Relaxed surfaces of Li4Cr3Ti3Nb2O16 (Cm)

Miller indices refer to the conventional cell with roughly a = 10.4 Å, b = 6.0 Å, c = 9.7 Å, beta = 90.7°. A slab's termination, or an adsorbate's site, needn't be the most stable one. Unless it was free, the lattice is the bulk crystal's, which may come from another functional.

A (010) slab with H added as an adsorbate (9 Cr, 1 H, 12 Li, 6 Nb, 48 O and 9 Ti atoms, net moment 13 μB), relaxed in r2SCAN+U with the first 22 atoms held:
85
Lattice="9.5634 0 0 -0.1125 10.2902 0 0 0 23.7064" pbc="T T F"
O 3.695 9.533 6.201
O 8.573 0.809 6.295
Cr 7.431 9.457 6.252
Ti 2.659 0.803 6.365
O 1.478 2.366 6.375
O 6.173 7.87 6.472
Li 4.783 5.314 7.524
O 3.759 1.741 7.638
Nb 9.511 1.743 7.571
Cr 2.701 3.453 7.644
O 6.586 5.272 7.636
Nb 4.658 8.73 7.578
O 1.465 0.141 7.709
Li 0.021 4.973 7.704
O 1.794 5.183 7.66
O 8.424 8.452 7.651
O 8.633 3.372 7.825
O 3.881 6.991 7.82
O 6.087 10.117 7.813
Li 5.632 1.634 7.918
Ti 7.166 6.973 7.87
Li 0.668 8.732 7.973
O 8.547 6.024 9.04
Ti 2.599 6.093 9.001
O 8.647 0.791 9.123
O 1.415 2.367 9.1
Cr 7.446 4.322 9.113
O 3.856 4.374 9.086
O 6.189 7.858 9.121
Cr 7.415 9.442 9.145
O 3.728 9.481 9.149
Ti 2.617 0.999 9.188
O 1.478 7.649 9.241
O 6.212 2.759 9.296
O 1.431 5.372 10.538
Li 4.763 10.286 10.539
Li 0.036 0.039 10.616
O 3.895 1.753 10.581
Ti 7.488 1.799 10.62
Li 0.8 3.47 10.596
O 8.428 3.506 10.631
Nb 4.842 3.579 10.597
O 6.241 5.001 10.642
O 3.62 6.831 10.595
Nb 0.049 6.862 10.595
Li 5.512 6.864 10.611
Cr 2.649 8.52 10.578
O 8.557 8.594 10.609
O 1.695 10.217 10.584
O 6.644 0.005 10.655
O 6.2 2.746 11.944
O 1.461 7.691 11.915
Ti 2.602 1.038 11.982
O 3.751 9.481 12.007
O 8.656 0.784 12.134
O 1.399 2.391 12.123
O 3.861 4.312 12.111
Cr 7.441 4.272 12.144
Cr 7.448 9.428 12.119
Ti 2.549 6.028 12.162
O 8.575 5.967 12.165
O 6.208 7.848 12.17
Li 0.681 8.716 13.241
Li 5.655 1.592 13.304
Ti 7.321 6.898 13.268
O 8.636 3.348 13.427
O 3.957 6.975 13.449
O 1.478 0.135 13.486
O 3.78 1.707 13.55
Li 4.818 5.283 13.544
Nb 4.598 8.698 13.506
O 6.16 10.062 13.517
Cr 2.736 3.443 13.59
Li 0.054 4.915 13.594
O 1.807 5.15 13.595
O 8.442 8.402 13.598
Nb 9.542 1.74 13.666
O 6.623 5.275 13.688
Ti 2.703 0.755 14.816
O 1.514 2.329 14.85
O 6.243 7.846 14.921
O 8.598 0.834 14.971
O 3.711 9.47 14.964
Cr 7.36 9.595 15.034
H 5.859 7.305 15.617

A (010) slab with H added as an adsorbate (9 Cr, 1 H, 12 Li, 6 Nb, 48 O and 9 Ti atoms, net moment 13 μB), relaxed in r2SCAN+U with the first 22 atoms held:
85
Lattice="9.5634 0 0 -0.1125 10.2902 0 0 0 23.7064" pbc="T T F"
O 3.695 9.533 6.201
O 8.573 0.809 6.295
Cr 7.431 9.457 6.252
Ti 2.659 0.803 6.365
O 1.478 2.366 6.375
O 6.173 7.87 6.472
Li 4.783 5.314 7.524
O 3.759 1.741 7.638
Nb 9.511 1.743 7.571
Cr 2.701 3.453 7.644
O 6.586 5.272 7.636
Nb 4.658 8.73 7.578
O 1.465 0.141 7.709
Li 0.021 4.973 7.704
O 1.794 5.183 7.66
O 8.424 8.452 7.651
O 8.633 3.372 7.825
O 3.881 6.991 7.82
O 6.087 10.117 7.813
Li 5.632 1.634 7.918
Ti 7.166 6.973 7.87
Li 0.668 8.732 7.973
Ti 2.597 6.103 8.993
O 8.625 0.805 9.12
O 1.407 2.358 9.095
Cr 7.43 4.295 9.114
O 3.836 4.375 9.097
O 8.584 6.031 9.063
O 6.195 7.844 9.119
Cr 7.419 9.443 9.126
Ti 2.63 0.996 9.198
O 3.741 9.455 9.176
O 6.187 2.78 9.281
O 1.472 7.631 9.268
O 1.374 5.352 10.491
O 8.652 8.528 10.453
O 6.64 0.006 10.613
Li 0.045 0.054 10.597
O 3.898 1.75 10.621
Ti 7.451 1.796 10.617
Li 0.771 3.448 10.576
O 8.399 3.519 10.635
Nb 4.812 3.577 10.612
O 6.213 5.004 10.616
Nb -0.029 6.824 10.641
O 3.592 6.806 10.617
Li 5.485 6.887 10.636
Cr 2.658 8.514 10.615
O 1.71 10.204 10.614
Li 4.756 10.231 10.644
O 1.366 7.667 11.866
Ti 2.579 1.03 12.004
O 6.187 2.766 11.963
O 8.641 0.834 12.085
O 1.39 2.399 12.094
O 3.814 4.294 12.125
Cr 7.399 4.311 12.124
Ti 2.472 5.97 12.134
O 8.519 6.063 12.125
Cr 7.465 9.443 12.097
O 3.763 9.476 12.127
O 6.109 7.936 12.182
Li 0.691 8.691 13.316
O 1.403 0.164 13.426
O 8.571 3.399 13.424
Ti 7.103 7.034 13.395
Li 5.561 1.803 13.5
O 3.761 6.941 13.485
O 3.672 1.713 13.575
Nb 9.474 1.77 13.63
Cr 2.647 3.44 13.595
Li 9.488 4.997 13.65
O 1.686 5.127 13.553
Li 4.722 5.274 13.622
O 6.54 5.321 13.597
O 8.434 8.395 13.669
Nb 4.455 8.588 13.729
O 5.794 0.292 14.668
Ti 2.554 0.758 14.834
O 6.068 7.945 14.754
O 8.599 0.802 14.899
O 1.431 2.352 14.85
Cr 7.345 9.528 14.941
O 3.326 9.329 15.035
H 5.256 0.307 15.466

A (010) slab with H added as an adsorbate (9 Cr, 1 H, 12 Li, 6 Nb, 48 O and 9 Ti atoms, net moment 13 μB), relaxed in r2SCAN+U with the first 22 atoms held:
85
Lattice="9.5634 0 0 -0.1125 10.2902 0 0 0 23.7064" pbc="T T F"
O 3.695 9.533 6.201
O 8.573 0.809 6.295
Cr 7.431 9.457 6.252
Ti 2.659 0.803 6.365
O 1.478 2.366 6.375
O 6.173 7.87 6.472
Li 4.783 5.314 7.524
O 3.759 1.741 7.638
Nb 9.511 1.743 7.571
Cr 2.701 3.453 7.644
O 6.586 5.272 7.636
Nb 4.658 8.73 7.578
O 1.465 0.141 7.709
Li 0.021 4.973 7.704
O 1.794 5.183 7.66
O 8.424 8.452 7.651
O 8.633 3.372 7.825
O 3.881 6.991 7.82
O 6.087 10.117 7.813
Li 5.632 1.634 7.918
Ti 7.166 6.973 7.87
Li 0.668 8.732 7.973
Ti 2.588 6.116 8.988
O 8.643 0.786 9.115
O 1.411 2.363 9.105
Cr 7.438 4.297 9.115
O 3.844 4.379 9.079
O 8.575 6.044 9.082
O 6.187 7.845 9.115
Cr 7.417 9.434 9.136
Ti 2.621 1.002 9.195
O 3.728 9.463 9.157
O 6.211 2.768 9.274
O 1.437 7.628 9.265
O 1.377 5.362 10.497
Li 0.031 0.015 10.601
O 6.641 0.004 10.617
O 3.904 1.744 10.584
Ti 7.477 1.793 10.612
Li 0.802 3.447 10.618
O 8.419 3.502 10.623
Nb 4.818 3.58 10.6
O 6.224 4.995 10.612
O 3.59 6.813 10.588
Li 5.488 6.853 10.625
Cr 2.647 8.524 10.593
O 8.563 8.56 10.587
O 1.689 10.212 10.586
Li 4.756 10.243 10.602
Nb -0.021 6.798 10.68
O 6.188 2.763 11.929
O 1.383 7.676 11.866
Ti 2.622 0.995 11.999
O 3.723 9.47 12.037
O 8.666 0.784 12.098
O 3.793 4.29 12.071
Cr 7.407 4.286 12.126
Ti 2.516 6.001 12.137
O 8.561 5.998 12.13
O 6.159 7.862 12.132
Cr 7.415 9.434 12.101
O 1.481 2.442 12.169
Li 0.66 8.737 13.244
Li 5.623 1.657 13.335
O 8.593 3.342 13.4
O 3.823 6.992 13.416
Ti 7.117 7.009 13.413
O 6.119 10.133 13.434
O 1.455 0.157 13.482
O 3.736 1.702 13.524
O 1.707 5.072 13.485
O 8.421 8.394 13.543
Cr 2.701 3.423 13.574
Li -0.049 4.934 13.643
O 6.571 5.287 13.593
Nb 4.579 8.66 13.625
Nb 9.505 1.733 13.661
Li 4.722 5.27 13.875
Ti 2.663 0.79 14.847
O 1.479 2.368 14.825
H 3.736 3.988 14.757
O 6.113 7.902 14.775
O 8.559 0.824 14.94
O 3.638 9.503 15.007
Cr 7.241 9.59 14.958

A (010) slab with H added as an adsorbate (9 Cr, 1 H, 12 Li, 6 Nb, 48 O and 9 Ti atoms, net moment 13 μB), relaxed in r2SCAN+U with the first 22 atoms held:
85
Lattice="9.5634 0 0 -0.1125 10.2902 0 0 0 23.7064" pbc="T T F"
O 3.695 9.533 6.201
O 8.573 0.809 6.295
Cr 7.431 9.457 6.252
Ti 2.659 0.803 6.365
O 1.478 2.366 6.375
O 6.173 7.87 6.472
Li 4.783 5.314 7.524
O 3.759 1.741 7.638
Nb 9.511 1.743 7.571
Cr 2.701 3.453 7.644
O 6.586 5.272 7.636
Nb 4.658 8.73 7.578
O 1.465 0.141 7.709
Li 0.021 4.973 7.704
O 1.794 5.183 7.66
O 8.424 8.452 7.651
O 8.633 3.372 7.825
O 3.881 6.991 7.82
O 6.087 10.117 7.813
Li 5.632 1.634 7.918
Ti 7.166 6.973 7.87
Li 0.668 8.732 7.973
Ti 2.597 6.1 8.997
O 8.649 0.781 9.117
O 1.408 2.377 9.089
Cr 7.441 4.3 9.119
O 3.843 4.384 9.088
O 8.579 6.039 9.085
O 6.19 7.842 9.122
Cr 7.416 9.434 9.146
O 3.713 9.468 9.146
Ti 2.611 1.007 9.187
O 6.21 2.776 9.275
O 1.417 7.616 9.262
O 1.393 5.365 10.519
Li 0.018 0.025 10.631
O 6.63 0.007 10.615
O 3.897 1.759 10.582
Ti 7.476 1.777 10.608
Li 0.789 3.452 10.592
O 8.421 3.497 10.618
Nb 4.83 3.583 10.601
O 6.238 4.993 10.638
O 3.593 6.838 10.587
Cr 2.62 8.53 10.564
O 8.563 8.554 10.607
O 1.674 10.22 10.576
Li 4.75 10.279 10.55
Nb -0.014 6.812 10.663
Li 5.513 6.899 10.684
O 6.193 2.74 11.93
O 1.376 7.694 11.869
Ti 2.593 1.034 11.974
O 3.699 9.483 11.98
O 8.651 0.812 12.113
O 1.404 2.389 12.096
Cr 7.427 4.235 12.143
O 3.836 4.325 12.09
Cr 7.405 9.445 12.149
Ti 2.525 6.038 12.159
O 8.569 5.983 12.155
O 6.194 7.913 12.235
Li 5.638 1.615 13.315
Li 0.632 8.733 13.262
O 8.637 3.35 13.424
Ti 7.254 6.796 13.427
O 3.933 6.991 13.411
O 1.476 0.136 13.46
O 3.761 1.718 13.518
Nb 4.626 8.726 13.459
O 6.095 10.107 13.479
Cr 2.71 3.44 13.57
O 1.77 5.151 13.563
Li 4.765 5.291 13.557
O 8.375 8.538 13.603
Nb 9.532 1.731 13.656
Li 0.015 4.929 13.722
O 6.559 5.131 13.676
Ti 2.709 0.744 14.8
O 1.517 2.336 14.826
O 8.617 0.828 14.974
O 6.23 7.828 14.987
O 3.735 9.499 14.953
Cr 7.5 9.492 15.043
H 5.819 7.398 15.74

A (010) slab with H added as an adsorbate (9 Cr, 1 H, 12 Li, 6 Nb, 48 O and 9 Ti atoms, net moment 13 μB), relaxed in r2SCAN+U with the first 22 atoms held:
85
Lattice="9.5634 0 0 -0.1125 10.2902 0 0 0 23.7064" pbc="T T F"
O 3.695 9.533 6.201
O 8.573 0.809 6.295
Cr 7.431 9.457 6.252
Ti 2.659 0.803 6.365
O 1.478 2.366 6.375
O 6.173 7.87 6.472
Li 4.783 5.314 7.524
O 3.759 1.741 7.638
Nb 9.511 1.743 7.571
Cr 2.701 3.453 7.644
O 6.586 5.272 7.636
Nb 4.658 8.73 7.578
O 1.465 0.141 7.709
Li 0.021 4.973 7.704
O 1.794 5.183 7.66
O 8.424 8.452 7.651
O 8.633 3.372 7.825
O 3.881 6.991 7.82
O 6.087 10.117 7.813
Li 5.632 1.634 7.918
Ti 7.166 6.973 7.87
Li 0.668 8.732 7.973
O 8.547 6.022 9.041
Ti 2.6 6.094 9.001
O 8.647 0.793 9.123
O 1.417 2.367 9.099
Cr 7.447 4.324 9.114
O 3.855 4.376 9.084
O 6.188 7.858 9.12
Cr 7.414 9.443 9.144
O 3.726 9.48 9.149
Ti 2.616 0.999 9.187
O 1.471 7.646 9.241
O 6.215 2.757 9.298
O 1.429 5.375 10.537
Li 4.756 10.284 10.55
Li 0.031 0.044 10.624
O 6.639 0.002 10.648
O 3.889 1.754 10.577
Ti 7.483 1.797 10.618
Li 0.798 3.467 10.594
O 8.427 3.507 10.633
Nb 4.837 3.58 10.596
O 6.24 4.998 10.642
O 3.617 6.835 10.591
Nb 0.047 6.862 10.599
Li 5.507 6.863 10.61
Cr 2.643 8.524 10.581
O 8.557 8.59 10.614
O 1.688 10.219 10.573
O 6.195 2.743 11.942
O 1.451 7.698 11.917
Ti 2.598 1.033 11.987
O 3.727 9.483 12.008
O 8.639 0.787 12.129
O 1.383 2.386 12.123
O 3.858 4.314 12.106
Cr 7.43 4.265 12.142
Cr 7.433 9.431 12.116
Ti 2.555 6.042 12.162
O 8.58 5.978 12.182
O 6.216 7.832 12.163
Li 5.642 1.577 13.292
Ti 7.297 6.877 13.27
Li 0.689 8.714 13.257
O 8.618 3.353 13.442
O 3.967 6.993 13.441
O 1.467 0.136 13.491
Nb 4.605 8.73 13.517
O 6.125 10.049 13.471
O 3.77 1.712 13.554
Cr 2.729 3.445 13.585
Li 0.063 4.912 13.556
O 1.811 5.16 13.593
Li 4.784 5.295 13.561
O 8.428 8.437 13.62
Nb 9.536 1.745 13.666
O 6.588 5.269 13.673
Ti 2.69 0.76 14.824
O 1.504 2.346 14.841
O 6.259 7.83 14.925
O 8.622 0.804 14.971
O 3.712 9.488 14.981
Cr 7.531 9.466 15.043
H 5.908 7.268 15.62

A (010) slab with H added as an adsorbate (9 Cr, 1 H, 12 Li, 6 Nb, 48 O and 9 Ti atoms, net moment 13 μB), relaxed in r2SCAN+U with the first 22 atoms held:
85
Lattice="9.5634 0 0 -0.1125 10.2902 0 0 0 23.7064" pbc="T T F"
O 3.695 9.533 6.201
O 8.573 0.809 6.295
Cr 7.431 9.457 6.252
Ti 2.659 0.803 6.365
O 1.478 2.366 6.375
O 6.173 7.87 6.472
Li 4.783 5.314 7.524
O 3.759 1.741 7.638
Nb 9.511 1.743 7.571
Cr 2.701 3.453 7.644
O 6.586 5.272 7.636
Nb 4.658 8.73 7.578
O 1.465 0.141 7.709
Li 0.021 4.973 7.704
O 1.794 5.183 7.66
O 8.424 8.452 7.651
O 8.633 3.372 7.825
O 3.881 6.991 7.82
O 6.087 10.117 7.813
Li 5.632 1.634 7.918
Ti 7.166 6.973 7.87
Li 0.668 8.732 7.973
Ti 2.607 6.093 8.995
O 8.644 0.786 9.123
O 1.407 2.375 9.089
Cr 7.442 4.303 9.117
O 3.848 4.381 9.09
O 8.573 6.032 9.071
O 6.19 7.847 9.119
Cr 7.417 9.437 9.146
Ti 2.616 1.004 9.191
O 3.723 9.469 9.153
O 6.214 2.762 9.291
O 1.435 7.624 9.261
O 1.405 5.365 10.52
Li 0.028 0.034 10.626
O 3.901 1.755 10.601
Ti 7.477 1.784 10.625
Li 0.791 3.449 10.587
O 8.421 3.499 10.622
Nb 4.834 3.572 10.606
O 6.238 4.993 10.632
Nb 0.02 6.822 10.626
O 3.598 6.83 10.588
Li 5.496 6.852 10.616
Cr 2.636 8.528 10.579
O 8.57 8.565 10.597
O 1.686 10.217 10.599
Li 4.753 10.27 10.569
O 6.524 10.282 10.641
O 1.401 7.69 11.884
Ti 2.593 1.033 11.991
O 6.193 2.752 11.952
O 3.714 9.466 12.005
O 8.631 0.781 12.119
O 1.409 2.393 12.098
O 3.849 4.329 12.101
Cr 7.432 4.264 12.142
O 8.583 5.997 12.143
Cr 7.426 9.423 12.132
Ti 2.533 6.038 12.161
O 6.207 7.822 12.151
Li 5.652 1.577 13.328
Ti 7.273 6.93 13.301
Li 0.671 8.727 13.279
O 8.62 3.357 13.42
O 3.935 6.982 13.412
O 1.47 0.153 13.466
O 3.761 1.704 13.533
Li 4.809 5.301 13.539
Nb 4.585 8.728 13.533
O 6.102 10.026 13.457
Cr 2.721 3.441 13.572
O 1.778 5.149 13.566
O 8.419 8.406 13.582
Nb 9.519 1.733 13.667
Li 0.024 4.917 13.653
O 6.62 5.265 13.659
Ti 2.668 0.786 14.842
O 1.515 2.356 14.846
O 6.201 7.805 14.918
O 8.613 0.842 14.959
O 3.654 9.475 14.963
Cr 7.44 9.521 15.174
H 5.843 7.227 15.598

A (010) slab with H added as an adsorbate (9 Cr, 1 H, 12 Li, 6 Nb, 48 O and 9 Ti atoms, net moment 13 μB), relaxed in r2SCAN+U with the first 22 atoms held:
85
Lattice="9.5634 0 0 -0.1125 10.2902 0 0 0 23.7064" pbc="T T F"
O 3.695 9.533 6.201
O 8.573 0.809 6.295
Cr 7.431 9.457 6.252
Ti 2.659 0.803 6.365
O 1.478 2.366 6.375
O 6.173 7.87 6.472
Li 4.783 5.314 7.524
O 3.759 1.741 7.638
Nb 9.511 1.743 7.571
Cr 2.701 3.453 7.644
O 6.586 5.272 7.636
Nb 4.658 8.73 7.578
O 1.465 0.141 7.709
Li 0.021 4.973 7.704
O 1.794 5.183 7.66
O 8.424 8.452 7.651
O 8.633 3.372 7.825
O 3.881 6.991 7.82
O 6.087 10.117 7.813
Li 5.632 1.634 7.918
Ti 7.166 6.973 7.87
Li 0.668 8.732 7.973
Ti 2.596 6.105 8.992
O 8.648 0.78 9.121
O 1.409 2.374 9.088
Cr 7.441 4.298 9.115
O 3.846 4.379 9.084
O 8.581 6.039 9.076
O 6.19 7.843 9.122
O 3.721 9.471 9.145
Ti 2.611 1.006 9.185
Cr 7.415 9.432 9.151
O 6.214 2.764 9.283
O 1.433 7.622 9.254
Li 4.873 0.002 10.539
O 1.398 5.362 10.51
Li 0.025 0.017 10.629
O 3.899 1.759 10.575
Ti 7.485 1.776 10.625
Li 0.784 3.452 10.581
O 8.419 3.49 10.611
Nb 4.833 3.584 10.597
O 6.235 4.996 10.623
O 3.602 6.835 10.588
Cr 2.632 8.528 10.56
O 8.559 8.546 10.606
O 1.682 10.219 10.578
O 6.529 10.278 10.647
Nb -0.014 6.805 10.669
Li 5.527 6.888 10.684
O 6.189 2.747 11.932
O 1.386 7.692 11.859
Ti 2.595 1.045 11.971
O 3.718 9.486 11.983
O 8.656 0.78 12.128
O 1.407 2.397 12.092
O 3.845 4.325 12.094
Cr 7.418 4.257 12.136
Ti 2.524 6.025 12.145
O 8.603 5.951 12.1
Cr 7.419 9.411 12.157
O 6.152 7.901 12.258
Li 0.658 8.744 13.232
Li 5.649 1.629 13.325
O 8.63 3.336 13.395
O 3.891 6.982 13.436
O 1.48 0.146 13.463
O 3.769 1.727 13.521
Li 0.027 4.899 13.548
Li 4.806 5.301 13.537
Ti 7.308 6.892 13.499
Nb 4.603 8.684 13.459
O 6.144 10.118 13.511
Cr 2.719 3.446 13.577
O 1.771 5.149 13.561
O 6.601 5.189 13.648
O 8.44 8.467 13.623
Nb 9.537 1.732 13.666
Ti 2.72 0.75 14.798
O 1.511 2.338 14.827
O 3.729 9.501 14.944
O 8.592 0.867 14.986
O 6.142 7.938 15.009
Cr 7.309 9.651 15.04
H 5.731 7.534 15.776

A (010) slab with H added as an adsorbate (9 Cr, 1 H, 12 Li, 6 Nb, 48 O and 9 Ti atoms, net moment 13 μB), relaxed in r2SCAN+U with the first 22 atoms held:
85
Lattice="9.5634 0 0 -0.1125 10.2902 0 0 0 23.7064" pbc="T T F"
O 3.695 9.533 6.201
O 8.573 0.809 6.295
Cr 7.431 9.457 6.252
Ti 2.659 0.803 6.365
O 1.478 2.366 6.375
O 6.173 7.87 6.472
Li 4.783 5.314 7.524
O 3.759 1.741 7.638
Nb 9.511 1.743 7.571
Cr 2.701 3.453 7.644
O 6.586 5.272 7.636
Nb 4.658 8.73 7.578
O 1.465 0.141 7.709
Li 0.021 4.973 7.704
O 1.794 5.183 7.66
O 8.424 8.452 7.651
O 8.633 3.372 7.825
O 3.881 6.991 7.82
O 6.087 10.117 7.813
Li 5.632 1.634 7.918
Ti 7.166 6.973 7.87
Li 0.668 8.732 7.973
O 8.559 6.014 9.047
Ti 2.597 6.114 8.98
O 8.641 0.799 9.119
O 1.419 2.359 9.103
Cr 7.447 4.323 9.11
O 3.836 4.374 9.1
O 6.19 7.862 9.115
Cr 7.409 9.452 9.135
Ti 2.624 0.992 9.198
O 3.73 9.472 9.158
O 6.188 2.771 9.294
O 1.469 7.636 9.252
O 6.635 0.023 10.621
Li 0.035 0.069 10.611
O 3.894 1.748 10.598
Ti 7.479 1.815 10.619
Li 0.804 3.463 10.597
O 8.428 3.511 10.622
Nb 4.84 3.568 10.602
O 6.225 5.005 10.624
O 1.421 5.4 10.586
O 3.652 6.828 10.557
Nb -0.008 6.89 10.618
Li 5.544 6.862 10.603
Cr 2.659 8.521 10.619
O 8.558 8.61 10.603
O 1.694 10.208 10.596
Li 4.753 10.233 10.611
O 6.193 2.767 11.941
O 1.441 7.665 11.919
Ti 2.619 1.002 12.006
O 8.649 0.798 12.116
O 1.434 2.397 12.132
O 3.849 4.333 12.145
Cr 7.433 4.315 12.128
Ti 2.65 6.073 12.064
O 6.188 7.851 12.126
O 3.74 9.456 12.065
Cr 7.412 9.451 12.102
O 8.56 6.006 12.173
Li 0.661 8.753 13.201
Li 5.631 1.628 13.302
O 8.649 3.376 13.404
O 3.872 6.94 13.445
Ti 7.201 6.981 13.362
O 6.105 10.123 13.441
O 1.458 0.152 13.503
Li -0.034 4.988 13.511
O 3.759 1.734 13.579
Cr 2.713 3.43 13.6
Li 4.827 5.28 13.611
O 6.614 5.276 13.641
O 8.438 8.437 13.555
Nb 4.634 8.656 13.649
Nb 9.515 1.745 13.665
O 1.761 5.217 13.804
H 2.054 5.74 14.556
Ti 2.672 0.771 14.842
O 6.154 7.894 14.764
O 8.55 0.842 14.936
O 1.5 2.358 14.856
O 3.658 9.479 15.013
Cr 7.287 9.561 14.956

A (010) slab (9 Cr, 12 Li, 6 Nb, 48 O and 9 Ti atoms, net moment 12 μB), relaxed in r2SCAN+U with the first 22 atoms held:
84
Lattice="9.5634 0 0 -0.1125 10.2902 0 0 0 23.7064" pbc="T T F"
O 3.695 9.533 6.201
O 8.573 0.809 6.295
Cr 7.431 9.457 6.252
Ti 2.659 0.803 6.365
O 1.478 2.366 6.375
O 6.173 7.87 6.472
Li 4.783 5.314 7.524
O 3.759 1.741 7.638
Nb 9.511 1.743 7.571
Cr 2.701 3.453 7.644
O 6.586 5.272 7.636
Nb 4.658 8.73 7.578
O 1.465 0.141 7.709
Li 0.021 4.973 7.704
O 1.794 5.183 7.66
O 8.424 8.452 7.651
O 8.633 3.372 7.825
O 3.881 6.991 7.82
O 6.087 10.117 7.813
Li 5.632 1.634 7.918
Ti 7.166 6.973 7.87
Li 0.668 8.732 7.973
O 8.559 6.012 9.049
Ti 2.596 6.108 8.993
O 8.641 0.796 9.117
O 1.412 2.366 9.101
Cr 7.443 4.318 9.107
O 3.835 4.376 9.091
O 6.192 7.858 9.116
Cr 7.413 9.45 9.131
Ti 2.619 0.999 9.198
O 1.47 7.635 9.25
O 3.73 9.469 9.162
O 6.19 2.772 9.283
O 6.636 0.019 10.609
Li 0.038 0.073 10.614
O 3.891 1.76 10.604
Ti 7.477 1.814 10.611
Li 0.801 3.47 10.607
O 8.425 3.511 10.621
Nb 4.839 3.577 10.597
O 6.226 5.003 10.614
O 1.419 5.416 10.589
O 3.627 6.821 10.592
Nb -0.01 6.866 10.61
Li 5.519 6.858 10.608
Cr 2.668 8.525 10.601
O 8.576 8.602 10.607
O 1.693 10.197 10.6
Li 4.754 10.25 10.605
O 6.183 2.77 11.931
Ti 2.615 0.992 12.004
O 1.478 7.636 11.955
O 3.734 9.464 12.04
O 8.638 0.799 12.105
O 1.407 2.358 12.106
Cr 7.427 4.31 12.127
O 3.835 4.371 12.1
O 6.203 7.848 12.103
Cr 7.416 9.449 12.089
O 8.553 6.007 12.181
Ti 2.603 6.103 12.184
Li 5.626 1.629 13.291
Ti 7.177 6.953 13.346
Li 0.688 8.717 13.271
O 8.622 3.367 13.417
O 3.885 6.982 13.366
O 6.09 10.118 13.399
O 1.468 0.139 13.495
Cr 2.7 3.446 13.542
Li 0.008 4.97 13.534
O 1.781 5.168 13.491
O 3.756 1.735 13.555
O 6.559 5.268 13.608
O 8.428 8.456 13.563
Nb 4.669 8.716 13.626
Nb 9.51 1.745 13.652
Li 4.765 5.311 13.699
O 6.169 7.873 14.743
Ti 2.666 0.797 14.835
O 1.49 2.367 14.829
O 8.585 0.799 14.929
Cr 7.44 9.446 14.967
O 3.696 9.525 14.995
